Relaxed structures from a DFT study of these cases:
- a 2-atom Ag cluster on α-cristobalite SiO2(101) with 4.9 single silanols per nm²
- a single Ag adatom on α-cristobalite SiO2(101) with 4.9 single silanols per nm²
- a 3-atom Ag cluster on α-cristobalite SiO2(101) with 4.9 single silanols per nm²
- a 4-atom Ag cluster on α-cristobalite SiO2(101) with 4.9 single silanols per nm²
- a 5-atom Ag cluster on α-cristobalite SiO2(101) with 4.9 single silanols per nm²
- a 6-atom Ag cluster on α-cristobalite SiO2(101) with 4.9 single silanols per nm²

They can include metastable forms and reference structures, such as a clean host or a free molecule. Learned potentials proposed many of the starting structures, and made any amorphous part.

A slab (Ag3H16O64Si32, net moment 1 μB), relaxed in r2SCAN+rVV10 with the first 40 atoms held:
115
Lattice="12.8567 0 0 -2.0524 12.6918 0 0 0 26.8" pbc="T T F"
H 7.08 2.814 2
H 3.353 5.987 2
H -0.375 9.16 2
H 8.755 12.333 2
H 1.73 0.184 2.474
H 10.859 3.357 2.474
H 7.132 6.53 2.474
H 3.405 9.703 2.474
O 5.86 1.102 3.332
O 2.133 4.275 3.332
O 11.262 7.448 3.332
O 7.535 10.621 3.332
Si 6.589 2.542 3.355
Si 2.862 5.715 3.355
Si -0.866 8.888 3.355
Si 8.264 12.061 3.355
Si 2.254 0.294 3.843
O 9.267 0.518 3.774
Si 11.383 3.467 3.843
O 5.539 3.691 3.774
Si 7.656 6.64 3.843
O 1.812 6.864 3.774
Si 3.929 9.813 3.843
O 10.941 10.037 3.774
O 0 2.816 3.898
O 9.129 5.989 3.898
O 5.402 9.162 3.898
O 1.675 12.335 3.898
Si 5.232 0.017 4.345
O 2.383 1.84 4.29
Si 1.505 3.19 4.345
O 11.512 5.013 4.29
Si 10.634 6.363 4.345
O 7.785 8.186 4.29
Si 6.907 9.536 4.345
O 4.058 11.359 4.29
O 7.806 2.578 4.414
O 4.078 5.75 4.414
O 0.351 8.923 4.414
O 9.48 12.096 4.414
Si 9.1 1.716 4.847
Si 5.382 4.895 4.848
O 10.406 2.669 4.867
O 6.681 5.852 4.863
Si 1.648 8.065 4.855
O 2.954 9.017 4.864
Si 10.78 11.239 4.852
O -0.775 12.196 4.864
O 5.255 0.665 5.822
O 1.534 3.794 5.844
O 10.636 7.007 5.825
O 6.942 10.171 5.825
O 8.86 1.115 6.325
O 5.227 4.319 6.347
O 1.436 7.501 6.354
O 10.597 10.673 6.353
O 1.818 11.632 7.223
Si 4.614 0.377 7.269
O 0.051 2.167 7.286
Si 0.881 3.557 7.298
O 9.268 5.329 7.295
Si 10.012 6.773 7.291
O 5.503 8.51 7.259
Si 6.294 9.921 7.277
O 3.555 1.545 7.637
O -0.109 4.784 7.633
O 5.27 11.125 7.605
O 8.981 7.954 7.66
Si 9.385 1.29 7.842
Si 5.705 4.533 7.879
Si 1.962 7.674 7.878
Si 11.096 10.866 7.882
O 10.849 0.626 7.994
O 3.432 7.031 8.032
O 7.178 3.914 8.136
O -0.281 10.261 8.09
O 9.55 2.857 8.205
Si 12.358 1.081 8.348
O 5.811 6.09 8.279
O 2.089 9.232 8.291
O -1.659 12.43 8.293
O 5.778 0.42 8.388
O 2.036 3.52 8.433
Si 8.738 4.239 8.364
O 11.208 6.8 8.375
Si 4.955 7.46 8.366
O 7.458 9.945 8.397
Si 1.264 10.616 8.366
O 8.362 0.54 8.843
Si 3.395 2.706 8.753
O 4.633 3.733 8.782
Si -0.351 5.923 8.761
Si 8.783 9.102 8.801
O 10.066 10.083 8.84
Si 5.034 12.236 8.761
O 0.94 6.888 8.856
O 12.477 1.807 9.804
O 5.157 8.21 9.795
O 1.444 11.338 9.818
O 8.981 4.824 9.881
H 9.895 5.01 10.149
O 3.325 2.038 10.248
O -0.756 5.222 10.175
H 2.335 11.313 10.192
O 4.682 11.509 10.171
H 3.153 1.089 10.292
O 8.627 8.474 10.28
H 5.048 10.629 10.321
H -0.281 4.423 10.427
H 7.776 8.09 10.512
H 12.275 1.282 10.582
H 5.001 7.66 10.603
Ag 7.248 4.412 11.405
Ag 5.05 3.098 11.665
Ag 5.068 5.806 12.06

A slab (Ag3H16O64Si32, net moment 1 μB), relaxed in r2SCAN+rVV10 with the first 40 atoms held:
115
Lattice="12.8567 0 0 -2.0524 12.6918 0 0 0 26.8" pbc="T T F"
H 7.08 2.814 2
H 3.353 5.987 2
H -0.375 9.16 2
H 8.755 12.333 2
H 1.73 0.184 2.474
H 10.859 3.357 2.474
H 7.132 6.53 2.474
H 3.405 9.703 2.474
O 5.86 1.102 3.332
O 2.133 4.275 3.332
O 11.262 7.448 3.332
O 7.535 10.621 3.332
Si 6.589 2.542 3.355
Si 2.862 5.715 3.355
Si -0.866 8.888 3.355
Si 8.264 12.061 3.355
Si 2.254 0.294 3.843
O 9.267 0.518 3.774
Si 11.383 3.467 3.843
O 5.539 3.691 3.774
Si 7.656 6.64 3.843
O 1.812 6.864 3.774
Si 3.929 9.813 3.843
O 10.941 10.037 3.774
O 0 2.816 3.898
O 9.129 5.989 3.898
O 5.402 9.162 3.898
O 1.675 12.335 3.898
Si 5.232 0.017 4.345
O 2.383 1.84 4.29
Si 1.505 3.19 4.345
O 11.512 5.013 4.29
Si 10.634 6.363 4.345
O 7.785 8.186 4.29
Si 6.907 9.536 4.345
O 4.058 11.359 4.29
O 7.806 2.578 4.414
O 4.078 5.75 4.414
O 0.351 8.923 4.414
O 9.48 12.096 4.414
Si 1.649 8.063 4.85
Si 10.782 11.241 4.847
Si 9.103 1.72 4.855
O 10.408 2.671 4.862
Si 5.379 4.894 4.852
O 6.68 5.85 4.861
O 2.95 9.021 4.862
O -0.773 12.195 4.862
O 5.225 0.653 5.827
O 1.527 3.82 5.826
O 10.66 7.009 5.821
O 6.936 10.156 5.835
O 1.441 7.474 6.338
O 10.606 10.664 6.342
O 8.891 1.158 6.355
O 5.203 4.331 6.355
O 9.268 5.276 7.211
O 5.434 8.505 7.222
Si 4.591 0.443 7.292
O 0.091 2.167 7.276
Si 0.879 3.581 7.28
Si 10.004 6.717 7.258
Si 6.252 9.901 7.27
O 1.762 11.708 7.315
O 3.583 1.646 7.648
O -0.145 4.789 7.603
O 8.938 7.881 7.611
O 5.258 11.121 7.614
Si 9.397 1.325 7.886
Si 5.691 4.541 7.885
Si 1.928 7.67 7.868
Si 11.064 10.868 7.879
O 10.869 0.695 8.056
O 7.166 3.935 8.116
O 3.395 7.045 8.089
O -0.32 10.25 8.133
O 2.062 9.242 8.222
O 9.519 2.88 8.307
O 5.806 6.109 8.269
O -1.679 12.422 8.287
O 5.787 0.454 8.376
Si 12.396 1.115 8.38
O 2.042 3.619 8.397
Si 8.715 4.277 8.37
O 11.156 6.769 8.389
Si 4.927 7.458 8.355
O 7.395 9.852 8.419
Si 1.229 10.609 8.372
Si 8.75 9.032 8.731
O 8.37 0.524 8.847
Si 3.374 2.784 8.796
O 4.652 3.768 8.841
Si -0.382 5.903 8.755
O 0.883 6.908 8.837
O 9.992 10.056 8.774
Si 5.024 12.253 8.752
O -0.233 1.857 9.807
O 8.936 5.018 9.809
O 5.091 8.161 9.819
O 1.419 11.195 9.896
H 9.829 4.949 10.177
O -0.741 5.181 10.166
H 8.745 7.374 10.234
O 8.566 8.325 10.203
H 2.32 11.402 10.19
O 4.623 11.536 10.158
O 3.204 2.134 10.264
H -0.335 4.324 10.347
H 5.93 8.021 10.268
H 4.984 10.66 10.331
H 2.322 1.832 10.503
H 12.443 1.316 10.619
Ag -0.391 10.925 11.337
Ag 10.314 9.54 11.734
Ag 10.303 12.247 12.133

A slab (Ag3H16O64Si32, net moment 1 μB), relaxed in r2SCAN+rVV10 with the first 40 atoms held:
115
Lattice="12.8567 0 0 -2.0524 12.6918 0 0 0 26.8" pbc="T T F"
H 7.08 2.814 2
H 3.353 5.987 2
H -0.375 9.16 2
H 8.755 12.333 2
H 1.73 0.184 2.474
H 10.859 3.357 2.474
H 7.132 6.53 2.474
H 3.405 9.703 2.474
O 5.86 1.102 3.332
O 2.133 4.275 3.332
O 11.262 7.448 3.332
O 7.535 10.621 3.332
Si 6.589 2.542 3.355
Si 2.862 5.715 3.355
Si -0.866 8.888 3.355
Si 8.264 12.061 3.355
Si 2.254 0.294 3.843
O 9.267 0.518 3.774
Si 11.383 3.467 3.843
O 5.539 3.691 3.774
Si 7.656 6.64 3.843
O 1.812 6.864 3.774
Si 3.929 9.813 3.843
O 10.941 10.037 3.774
O 0 2.816 3.898
O 9.129 5.989 3.898
O 5.402 9.162 3.898
O 1.675 12.335 3.898
Si 5.232 0.017 4.345
O 2.383 1.84 4.29
Si 1.505 3.19 4.345
O 11.512 5.013 4.29
Si 10.634 6.363 4.345
O 7.785 8.186 4.29
Si 6.907 9.536 4.345
O 4.058 11.359 4.29
O 7.806 2.578 4.414
O 4.078 5.75 4.414
O 0.351 8.923 4.414
O 9.48 12.096 4.414
Si 1.645 8.063 4.85
Si 10.782 11.239 4.85
Si 9.105 1.717 4.852
O 10.405 2.676 4.866
Si 5.379 4.894 4.856
O 6.683 5.848 4.865
O 2.953 9.014 4.866
O -0.775 12.196 4.864
O 5.25 0.655 5.828
O 1.531 3.837 5.822
O 10.641 7.006 5.824
O 6.944 10.164 5.831
O 8.917 1.125 6.345
O 1.398 7.48 6.335
O 10.607 10.658 6.345
O 5.203 4.345 6.368
O 0.057 2.182 7.224
O 5.472 8.519 7.244
Si 4.6 0.404 7.281
Si 0.855 3.59 7.26
O 9.213 5.364 7.288
Si 9.996 6.786 7.281
Si 6.277 9.924 7.278
O 1.779 11.67 7.261
O 3.579 1.608 7.628
O -0.16 4.798 7.599
O 8.985 7.992 7.627
O 5.264 11.141 7.597
Si 9.404 1.33 7.877
Si 5.658 4.548 7.911
Si 1.93 7.663 7.852
Si -1.757 10.89 7.871
O 3.399 7.013 7.981
O 10.879 0.729 8.12
O -0.296 10.256 8.123
O 9.515 2.906 8.224
O 7.135 3.941 8.168
O 2.077 9.224 8.238
O -1.624 12.46 8.22
O 5.774 6.111 8.323
Si 4.902 7.478 8.349
O 5.769 0.432 8.401
Si 12.424 1.125 8.358
O 2.012 3.596 8.39
Si 8.693 4.277 8.368
O 11.175 6.808 8.383
O 7.429 9.942 8.416
Si 1.256 10.609 8.379
Si -0.383 5.921 8.748
O 8.357 0.56 8.839
Si 3.337 2.745 8.759
O 4.609 3.742 8.837
O 0.911 6.885 8.844
Si 8.782 9.123 8.769
O 10.026 10.153 8.825
Si 5.034 12.251 8.756
O -0.217 1.795 9.828
O 5.008 8.269 9.763
O 8.927 4.888 9.878
O 1.476 11.252 9.857
H 0.679 1.736 10.185
O 2.976 2.063 10.191
H 9.847 5.034 10.153
O -0.784 5.207 10.157
O 8.644 8.321 10.174
H 2.376 11.207 10.206
O 4.7 11.518 10.169
H 5.065 10.636 10.311
H -0.357 4.374 10.383
H 3.479 1.293 10.471
H 5.162 7.744 10.574
Ag 7.334 6.159 11.003
H 8.31 8.755 10.973
Ag 4.988 5.635 12.063
Ag 6.46 7.821 12.862

A slab (Ag3H16O64Si32, net moment 1 μB), relaxed in r2SCAN+rVV10 with the first 40 atoms held:
115
Lattice="12.8567 0 0 -2.0524 12.6918 0 0 0 26.8" pbc="T T F"
H 7.08 2.814 2
H 3.353 5.987 2
H -0.375 9.16 2
H 8.755 12.333 2
H 1.73 0.184 2.474
H 10.859 3.357 2.474
H 7.132 6.53 2.474
H 3.405 9.703 2.474
O 5.86 1.102 3.332
O 2.133 4.275 3.332
O 11.262 7.448 3.332
O 7.535 10.621 3.332
Si 6.589 2.542 3.355
Si 2.862 5.715 3.355
Si -0.866 8.888 3.355
Si 8.264 12.061 3.355
Si 2.254 0.294 3.843
O 9.267 0.518 3.774
Si 11.383 3.467 3.843
O 5.539 3.691 3.774
Si 7.656 6.64 3.843
O 1.812 6.864 3.774
Si 3.929 9.813 3.843
O 10.941 10.037 3.774
O 0 2.816 3.898
O 9.129 5.989 3.898
O 5.402 9.162 3.898
O 1.675 12.335 3.898
Si 5.232 0.017 4.345
O 2.383 1.84 4.29
Si 1.505 3.19 4.345
O 11.512 5.013 4.29
Si 10.634 6.363 4.345
O 7.785 8.186 4.29
Si 6.907 9.536 4.345
O 4.058 11.359 4.29
O 7.806 2.578 4.414
O 4.078 5.75 4.414
O 0.351 8.923 4.414
O 9.48 12.096 4.414
Si 9.105 1.719 4.849
Si 1.654 8.07 4.85
O 10.408 2.675 4.866
Si 5.377 4.889 4.852
O 6.678 5.849 4.866
O 2.956 9.023 4.865
Si 10.774 11.235 4.851
O -0.775 12.187 4.866
O 5.28 0.648 5.828
O 1.496 3.819 5.836
O 10.67 7 5.826
O 6.924 10.185 5.821
O 8.91 1.136 6.341
O 5.183 4.3 6.344
O 10.538 10.64 6.333
O 1.491 7.519 6.361
O 9.23 5.314 7.228
O 1.755 11.694 7.234
Si 4.62 0.403 7.276
O 0.143 2.136 7.327
Si 0.89 3.571 7.315
Si 10.016 6.729 7.271
O 5.541 8.5 7.27
Si 6.3 9.935 7.281
O 3.611 1.615 7.605
O 8.985 7.924 7.618
O -0.136 4.762 7.698
O 5.265 11.113 7.651
Si 11.081 10.813 7.848
Si 9.437 1.331 7.86
Si 5.701 4.483 7.869
Si 1.975 7.735 7.89
O 10.896 0.677 8.049
O -0.301 10.164 7.966
O 7.177 3.867 8.067
O 3.446 7.113 8.14
O 9.578 2.895 8.241
O 5.824 6.054 8.235
O -1.632 12.369 8.241
Si 8.717 4.254 8.347
O 2.098 9.297 8.305
Si 1.196 10.646 8.335
O 5.777 0.402 8.409
Si 12.429 1.049 8.395
O 2.093 3.617 8.395
O 11.172 6.738 8.399
Si 5.005 7.429 8.356
O 7.483 9.959 8.378
O 8.377 0.585 8.826
Si 3.391 2.726 8.766
O 4.674 3.714 8.849
Si -0.332 5.938 8.796
O 0.923 6.956 8.827
Si 8.775 9.063 8.751
O 10.076 10.018 8.841
Si 5.067 12.265 8.772
O 8.896 4.929 9.821
O 1.297 11.429 9.757
O 12.515 1.626 9.902
O 5.226 8.057 9.863
H 6.143 8.201 10.148
O 3.072 1.994 10.179
O 8.366 8.361 10.166
O 4.9 11.48 10.188
H 3.32 1.065 10.259
H 0.522 1.861 10.256
H 9.725 4.743 10.275
O -0.545 5.294 10.27
H 8.775 7.515 10.376
H 1.442 10.903 10.566
H -0.063 5.713 10.994
Ag 3.6 9.284 10.974
H 4.569 11.941 10.968
Ag 1.244 8.474 11.901
Ag 2.515 10.688 12.901

A slab (Ag3H16O64Si32, net moment 1 μB), relaxed in PBEsol with the first 40 atoms held:
115
Lattice="12.8567 0 0 -2.0524 12.6918 0 0 0 26.8" pbc="T T F"
H 7.08 2.814 2
H 3.353 5.987 2
H -0.375 9.16 2
H 8.755 12.333 2
H 1.73 0.184 2.474
H 10.859 3.357 2.474
H 7.132 6.53 2.474
H 3.405 9.703 2.474
O 5.86 1.102 3.332
O 2.133 4.275 3.332
O 11.262 7.448 3.332
O 7.535 10.621 3.332
Si 6.589 2.542 3.355
Si 2.862 5.715 3.355
Si -0.866 8.888 3.355
Si 8.264 12.061 3.355
Si 2.254 0.294 3.843
O 9.267 0.518 3.774
Si 11.383 3.467 3.843
O 5.539 3.691 3.774
Si 7.656 6.64 3.843
O 1.812 6.864 3.774
Si 3.929 9.813 3.843
O 10.941 10.037 3.774
O 0 2.816 3.898
O 9.129 5.989 3.898
O 5.402 9.162 3.898
O 1.675 12.335 3.898
Si 5.232 0.017 4.345
O 2.383 1.84 4.29
Si 1.505 3.19 4.345
O 11.512 5.013 4.29
Si 10.634 6.363 4.345
O 7.785 8.186 4.29
Si 6.907 9.536 4.345
O 4.058 11.359 4.29
O 7.806 2.578 4.414
O 4.078 5.75 4.414
O 0.351 8.923 4.414
O 9.48 12.096 4.414
Si 9.101 1.714 4.86
O 10.412 2.67 4.883
Si 5.386 4.895 4.861
O 6.688 5.854 4.88
Si 1.65 8.064 4.871
O 2.96 9.017 4.88
Si 10.784 11.239 4.867
O -0.768 12.199 4.88
O 5.255 0.664 5.832
O 10.624 7.002 5.836
O 6.949 10.16 5.837
O 1.544 3.783 5.859
O 8.85 1.117 6.347
O 5.234 4.332 6.372
O 1.43 7.512 6.384
O 10.613 10.697 6.388
O 1.813 11.622 7.238
Si 4.611 0.373 7.285
O 0.021 2.17 7.305
Si 0.881 3.549 7.316
O 9.265 5.329 7.347
Si 10.005 6.779 7.316
O 5.482 8.512 7.292
Si 6.292 9.918 7.293
O -0.107 4.791 7.633
O 5.26 11.133 7.592
O 3.549 1.546 7.656
O 8.971 7.967 7.686
Si 9.365 1.282 7.878
Si 5.7 4.551 7.916
Si 1.945 7.676 7.923
Si 11.092 10.894 7.933
O 10.831 0.611 8.035
O 3.417 7.026 8.085
O 7.169 3.92 8.198
O -0.284 10.292 8.181
O 9.54 2.849 8.255
O 5.812 6.108 8.336
O 5.774 0.43 8.415
Si 12.331 1.103 8.396
Si 8.735 4.241 8.43
O 11.214 6.831 8.394
Si 4.94 7.476 8.423
O 2.077 9.233 8.36
O 7.446 9.96 8.429
Si 1.273 10.638 8.427
O -1.667 12.456 8.375
O 2.018 3.502 8.478
Si 3.394 2.697 8.792
O 4.615 3.754 8.814
Si -0.368 5.912 8.781
Si 8.773 9.11 8.841
Si 5.018 12.215 8.78
O 8.348 0.524 8.893
O 0.929 6.877 8.913
O 10.057 10.099 8.886
O 12.43 1.87 9.845
O 5.138 8.244 9.855
O 1.515 11.385 9.867
O 9.005 4.81 9.956
H 9.947 4.986 10.194
O -0.821 5.167 10.175
H 2.445 11.352 10.183
O 4.635 11.444 10.171
H 3.288 1.056 10.325
O 3.353 2.031 10.296
H -0.435 4.283 10.327
O 8.618 8.491 10.329
H 4.949 10.52 10.257
H 12.277 1.336 10.641
H 7.744 8.13 10.562
H 5.037 7.664 10.677
Ag 7.266 4.465 11.456
Ag 5.028 3.221 11.702
Ag 5.152 5.91 12.158

A slab (Ag3H16O64Si32, net moment 1 μB), relaxed in rev-vdW-DF2 with the first 40 atoms held:
115
Lattice="12.8567 0 0 -2.0524 12.6918 0 0 0 26.8" pbc="T T F"
H 7.08 2.814 2
H 3.353 5.987 2
H -0.375 9.16 2
H 8.755 12.333 2
H 1.73 0.184 2.474
H 10.859 3.357 2.474
H 7.132 6.53 2.474
H 3.405 9.703 2.474
O 5.86 1.102 3.332
O 2.133 4.275 3.332
O 11.262 7.448 3.332
O 7.535 10.621 3.332
Si 6.589 2.542 3.355
Si 2.862 5.715 3.355
Si -0.866 8.888 3.355
Si 8.264 12.061 3.355
Si 2.254 0.294 3.843
O 9.267 0.518 3.774
Si 11.383 3.467 3.843
O 5.539 3.691 3.774
Si 7.656 6.64 3.843
O 1.812 6.864 3.774
Si 3.929 9.813 3.843
O 10.941 10.037 3.774
O 0 2.816 3.898
O 9.129 5.989 3.898
O 5.402 9.162 3.898
O 1.675 12.335 3.898
Si 5.232 0.017 4.345
O 2.383 1.84 4.29
Si 1.505 3.19 4.345
O 11.512 5.013 4.29
Si 10.634 6.363 4.345
O 7.785 8.186 4.29
Si 6.907 9.536 4.345
O 4.058 11.359 4.29
O 7.806 2.578 4.414
O 4.078 5.75 4.414
O 0.351 8.923 4.414
O 9.48 12.096 4.414
Si 9.101 1.712 4.866
O 10.414 2.67 4.893
Si 5.383 4.891 4.867
O 6.689 5.853 4.89
Si 1.649 8.061 4.875
O 2.962 9.017 4.891
Si 10.781 11.235 4.872
O -0.767 12.197 4.891
O 5.255 0.672 5.833
O 10.633 7.013 5.836
O 6.947 10.174 5.837
O 1.539 3.8 5.855
O 8.848 1.103 6.352
O 5.215 4.303 6.371
O 1.424 7.489 6.381
O 10.591 10.663 6.381
O 1.829 11.616 7.247
Si 4.613 0.379 7.289
O 0.055 2.151 7.305
Si 0.88 3.556 7.316
O 9.275 5.314 7.325
Si 10.008 6.774 7.313
O 5.507 8.495 7.285
Si 6.293 9.921 7.296
O -0.132 4.781 7.647
O 5.247 11.123 7.618
O 3.534 1.542 7.659
O 8.956 7.951 7.685
Si 9.395 1.266 7.876
Si 5.713 4.51 7.91
Si 1.971 7.65 7.913
Si -1.748 10.849 7.918
O 10.862 0.58 8.012
O 3.443 6.983 8.052
O -0.267 10.22 8.119
O 7.187 3.863 8.158
O 9.586 2.837 8.252
O 5.849 6.073 8.321
O 2.126 9.212 8.341
O -1.622 12.418 8.345
O 5.78 0.445 8.421
Si 12.368 1.065 8.384
Si 8.748 4.217 8.406
O 11.211 6.828 8.406
Si 4.967 7.439 8.402
O 7.452 9.965 8.435
Si 1.281 10.599 8.408
O 2.03 3.538 8.472
Si 3.386 2.697 8.799
O 4.639 3.723 8.838
Si -0.364 5.915 8.797
Si 8.774 9.099 8.845
Si 5.024 12.227 8.797
O 8.373 0.519 8.898
O 0.949 6.866 8.911
O 10.075 10.071 8.893
O 12.464 1.807 9.848
O 5.152 8.191 9.847
O 8.973 4.806 9.935
O 1.454 11.329 9.87
H 9.901 4.984 10.207
O -0.797 5.196 10.21
H 2.359 11.305 10.242
O 4.647 11.484 10.207
H 3.155 1.053 10.331
O 3.295 2.018 10.3
O 8.609 8.468 10.334
H 4.997 10.582 10.34
H -0.35 4.361 10.435
H 12.284 1.266 10.633
H 7.742 8.095 10.563
H 5.01 7.62 10.658
Ag 7.264 4.371 11.531
Ag 5.039 3.065 11.837
Ag 5.084 5.82 12.206

A slab (Ag3H16O64Si32, net moment 1 μB), relaxed in PBEsol with the first 40 atoms held:
115
Lattice="12.8567 0 0 -2.0524 12.6918 0 0 0 26.8" pbc="T T F"
H 7.08 2.814 2
H 3.353 5.987 2
H -0.375 9.16 2
H 8.755 12.333 2
H 1.73 0.184 2.474
H 10.859 3.357 2.474
H 7.132 6.53 2.474
H 3.405 9.703 2.474
O 5.86 1.102 3.332
O 2.133 4.275 3.332
O 11.262 7.448 3.332
O 7.535 10.621 3.332
Si 6.589 2.542 3.355
Si 2.862 5.715 3.355
Si -0.866 8.888 3.355
Si 8.264 12.061 3.355
Si 2.254 0.294 3.843
O 9.267 0.518 3.774
Si 11.383 3.467 3.843
O 5.539 3.691 3.774
Si 7.656 6.64 3.843
O 1.812 6.864 3.774
Si 3.929 9.813 3.843
O 10.941 10.037 3.774
O 0 2.816 3.898
O 9.129 5.989 3.898
O 5.402 9.162 3.898
O 1.675 12.335 3.898
Si 5.232 0.017 4.345
O 2.383 1.84 4.29
Si 1.505 3.19 4.345
O 11.512 5.013 4.29
Si 10.634 6.363 4.345
O 7.785 8.186 4.29
Si 6.907 9.536 4.345
O 4.058 11.359 4.29
O 7.806 2.578 4.414
O 4.078 5.75 4.414
O 0.351 8.923 4.414
O 9.48 12.096 4.414
Si 9.107 1.716 4.867
O 10.411 2.678 4.881
Si 5.38 4.893 4.873
O 6.689 5.847 4.881
Si 1.647 8.062 4.867
O 2.96 9.014 4.882
Si 10.787 11.24 4.863
O -0.768 12.2 4.878
O 5.255 0.66 5.832
O 1.54 3.845 5.823
O 10.628 6.993 5.839
O 6.943 10.144 5.847
O 8.923 1.135 6.375
O 5.203 4.364 6.404
O 1.393 7.505 6.371
O 10.626 10.687 6.379
O 0.014 2.203 7.212
Si 4.59 0.403 7.282
Si 0.836 3.604 7.255
O 9.161 5.392 7.345
Si 9.975 6.804 7.304
O 5.445 8.515 7.294
Si 6.264 9.919 7.299
O 1.776 11.658 7.263
O 3.549 1.604 7.608
O -0.18 4.825 7.568
O 8.989 8.043 7.632
O 5.248 11.153 7.582
Si 9.376 1.347 7.926
Si 1.893 7.679 7.91
Si -1.769 10.945 7.92
Si 5.62 4.557 7.969
O 3.367 7.032 8.062
O 10.859 0.766 8.215
O -0.311 10.316 8.232
O 9.478 2.927 8.279
O 7.099 3.954 8.263
O 2.037 9.237 8.331
O -1.633 12.52 8.278
O 5.755 0.456 8.413
Si 12.408 1.188 8.405
O 1.985 3.608 8.402
Si 8.66 4.308 8.446
O 5.731 6.116 8.413
O 11.156 6.83 8.413
Si 4.873 7.499 8.433
Si 1.255 10.653 8.444
O 7.403 9.96 8.458
Si 3.296 2.72 8.765
Si -0.417 5.905 8.762
Si 8.774 9.153 8.805
Si 5.005 12.241 8.766
O 8.333 0.553 8.887
O 4.566 3.725 8.884
O 0.876 6.877 8.899
O 9.998 10.215 8.866
O -0.18 1.923 9.847
O 4.989 8.3 9.85
O 1.544 11.364 9.89
O 8.949 4.903 9.963
H 0.757 1.886 10.145
O 12.003 5.114 10.133
O 2.891 1.979 10.17
H -0.528 4.195 10.228
H 9.903 5.038 10.181
O 8.67 8.345 10.213
H 4.924 10.538 10.238
H 2.488 11.345 10.167
O 4.616 11.465 10.154
H 3.24 1.077 10.306
H 5.277 7.786 10.65
H 8.215 8.734 10.999
Ag 7.466 6.185 11.146
Ag 5.151 5.83 12.297
Ag 6.653 8.047 12.831

A slab (Ag3H16O64Si32, net moment 1 μB), relaxed in rev-vdW-DF2 with the first 40 atoms held:
115
Lattice="12.8567 0 0 -2.0524 12.6918 0 0 0 26.8" pbc="T T F"
H 7.08 2.814 2
H 3.353 5.987 2
H -0.375 9.16 2
H 8.755 12.333 2
H 1.73 0.184 2.474
H 10.859 3.357 2.474
H 7.132 6.53 2.474
H 3.405 9.703 2.474
O 5.86 1.102 3.332
O 2.133 4.275 3.332
O 11.262 7.448 3.332
O 7.535 10.621 3.332
Si 6.589 2.542 3.355
Si 2.862 5.715 3.355
Si -0.866 8.888 3.355
Si 8.264 12.061 3.355
Si 2.254 0.294 3.843
O 9.267 0.518 3.774
Si 11.383 3.467 3.843
O 5.539 3.691 3.774
Si 7.656 6.64 3.843
O 1.812 6.864 3.774
Si 3.929 9.813 3.843
O 10.941 10.037 3.774
O 0 2.816 3.898
O 9.129 5.989 3.898
O 5.402 9.162 3.898
O 1.675 12.335 3.898
Si 5.232 0.017 4.345
O 2.383 1.84 4.29
Si 1.505 3.19 4.345
O 11.512 5.013 4.29
Si 10.634 6.363 4.345
O 7.785 8.186 4.29
Si 6.907 9.536 4.345
O 4.058 11.359 4.29
O 7.806 2.578 4.414
O 4.078 5.75 4.414
O 0.351 8.923 4.414
O 9.48 12.096 4.414
Si 9.106 1.713 4.872
O 10.413 2.677 4.892
Si 5.38 4.89 4.875
O 6.69 5.848 4.891
Si 1.646 8.059 4.87
O 2.961 9.015 4.892
Si 10.784 11.236 4.869
O -0.766 12.198 4.889
O 5.253 0.662 5.838
O 1.534 3.846 5.83
O 10.634 7.01 5.836
O 6.947 10.165 5.844
O 8.908 1.114 6.372
O 5.193 4.332 6.395
O 1.388 7.473 6.364
O 10.603 10.652 6.373
O 0.058 2.169 7.238
Si 4.596 0.402 7.296
Si 0.849 3.592 7.274
O 9.213 5.353 7.326
Si 9.99 6.79 7.305
O 5.477 8.501 7.274
Si 6.273 9.922 7.298
O 1.791 11.649 7.28
O 3.548 1.598 7.639
O -0.188 4.796 7.609
O 5.238 11.138 7.607
O 8.964 7.996 7.657
Si 9.41 1.31 7.913
Si 5.662 4.522 7.948
Si 1.936 7.641 7.89
Si -1.746 10.881 7.908
O 3.408 6.971 8.006
O 10.889 0.686 8.149
O 7.141 3.892 8.199
O -0.285 10.222 8.159
O 9.548 2.891 8.273
O 2.107 9.206 8.292
O -1.585 12.457 8.269
O 5.765 0.456 8.431
Si 12.434 1.117 8.396
O 2.006 3.617 8.419
Si 8.699 4.26 8.419
O 5.8 6.088 8.379
O 11.177 6.835 8.414
Si 4.911 7.457 8.394
Si 1.271 10.595 8.423
O 7.419 9.966 8.456
Si 3.319 2.732 8.791
Si -0.397 5.911 8.782
Si 8.772 9.128 8.817
Si 5.019 12.241 8.788
O 8.363 0.54 8.893
O 4.61 3.717 8.891
O 0.918 6.861 8.899
O 10.031 10.155 8.877
O 5.002 8.253 9.821
O -0.218 1.812 9.869
O 8.931 4.865 9.944
O 1.49 11.261 9.904
H 0.693 1.761 10.223
O 2.927 2.03 10.222
H 9.868 5.005 10.208
O -0.829 5.172 10.186
O 8.629 8.323 10.232
H 2.408 11.229 10.241
O 4.655 11.487 10.198
H 4.995 10.579 10.314
H -0.441 4.297 10.37
H 3.383 1.206 10.465
H 5.181 7.723 10.634
H 8.262 8.761 11.027
Ag 7.365 6.078 11.202
Ag 4.966 5.612 12.239
Ag 6.485 7.859 12.982
